Relaxed surfaces of CsCuO (I4/mmm)

Miller indices refer to the conventional cell with roughly a = 9.8 Å, c = 6.2 Å. A slab's termination, or an adsorbate's site, needn't be the most stable one. Unless it was free, the lattice is the bulk crystal's, which may come from another functional.

A (110) slab (8 Cs, 8 Cu and 8 O atoms), relaxed in r2SCAN:
24
Lattice="6.1927 0 0 3.0963 6.8874 0 0 0 27.3873" pbc="T T F"
Cs 6.193 2.2 8.095
Cs 3.096 4.687 8.095
Cu 3.096 0 8.419
O 3.096 1.818 8.451
O 6.193 5.069 8.451
Cu 3.096 1.805 10.266
Cu 6.193 5.083 10.266
Cu 3.096 0 12.09
O 3.096 1.817 12.086
O 6.193 5.07 12.086
Cs 6.193 2.056 12.298
Cs 3.096 4.831 12.298
Cs 3.096 2.056 15.089
Cs 6.193 4.831 15.089
Cu 0 0 15.298
O 6.193 1.817 15.301
O 3.096 5.07 15.301
Cu 6.193 1.805 17.121
Cu 3.096 5.083 17.121
O 6.193 1.818 18.937
O 3.096 5.069 18.937
Cu 0 0 18.968
Cs 3.096 2.2 19.292
Cs 6.193 4.687 19.292

A (001) slab (16 Cs, 16 Cu and 16 O atoms), relaxed in r2SCAN:
48
Lattice="9.7402 0 0 0 9.7402 0 0 0 25.669" pbc="T T F"
Cs 4.87 1.849 8.177
Cs 1.849 4.87 8.177
Cs 7.891 4.87 8.177
Cs 4.87 7.891 8.177
O 2.583 0 8.375
O 7.158 0 8.375
Cu 1.287 1.287 8.351
Cu 8.453 1.287 8.351
O 0 2.583 8.375
O 0 7.158 8.375
Cu 1.287 8.453 8.351
Cu 8.453 8.453 8.351
O 4.87 2.297 11.141
Cu 3.587 3.587 11.144
Cu 6.153 3.587 11.144
O 2.297 4.87 11.141
O 7.443 4.87 11.141
Cu 3.587 6.153 11.144
Cu 6.153 6.153 11.144
O 4.87 7.443 11.141
Cs 2.89 0 11.357
Cs 6.85 0 11.357
Cs 0 2.89 11.357
Cs 0 6.85 11.357
Cs 4.87 1.98 14.312
Cs 1.98 4.87 14.312
Cs 7.76 4.87 14.312
Cs 4.87 7.76 14.312
O 2.573 0 14.528
O 7.167 0 14.528
Cu 1.283 1.283 14.525
Cu 8.457 1.283 14.525
O 0 2.573 14.528
O 0 7.167 14.528
Cu 1.283 8.457 14.525
Cu 8.457 8.457 14.525
O 4.87 2.287 17.294
Cu 3.583 3.583 17.318
Cu 6.157 3.583 17.318
O 2.287 4.87 17.294
O 7.453 4.87 17.294
Cu 3.583 6.157 17.318
Cu 6.157 6.157 17.318
O 4.87 7.453 17.294
Cs 3.021 0 17.492
Cs 6.719 0 17.492
Cs 0 3.021 17.492
Cs 0 6.719 17.492

A (101) slab (16 Cs, 16 Cu and 16 O atoms), relaxed in r2SCAN:
48
Lattice="9.7402 0 0 0 11.5422 0 0 0 26.8318" pbc="T T F"
Cs 8.111 4.05 8.237
Cs 6.5 9.821 8.237
O 9.47 2.169 9.541
O 5.14 7.941 9.541
Cs 4.489 1.796 9.84
Cs 0.382 7.567 9.84
Cu 8.203 0.989 10.025
Cu 6.407 6.76 10.025
Cu 1.051 1.157 10.245
Cu 3.819 6.928 10.245
O 7.673 5.583 10.6
O 6.937 11.354 10.6
O 2.39 0.201 11.026
O 2.48 5.972 11.026
Cu 6.327 4.583 11.347
Cu 8.284 10.354 11.347
Cu 3.741 4.788 11.577
Cu 1.129 10.559 11.577
Cs 0.219 4.15 11.842
Cs 4.652 9.921 11.842
O 5.003 3.581 12.103
O 9.607 9.352 12.103
Cs 6.858 1.577 13.258
Cs 7.753 7.349 13.258
Cs 2.883 1.745 13.574
Cs 1.988 7.516 13.574
O 0.133 5.512 14.729
O 4.737 11.284 14.729
Cs 5.089 4.943 14.99
Cs 9.522 10.715 14.99
Cu 8.611 4.306 15.255
Cu 6 10.077 15.255
Cu 1.457 4.51 15.485
Cu 3.413 10.281 15.485
O 7.35 3.122 15.806
O 7.26 8.893 15.806
O 2.803 3.511 16.232
O 2.067 9.282 16.232
Cu 8.689 2.166 16.587
Cu 5.921 7.937 16.587
Cu 1.537 2.333 16.807
Cu 3.333 8.104 16.807
Cs 5.252 1.526 16.991
Cs 9.359 7.297 16.991
O 0.27 1.153 17.291
O 4.6 6.924 17.291
Cs 3.241 5.043 18.595
Cs 1.63 10.815 18.595
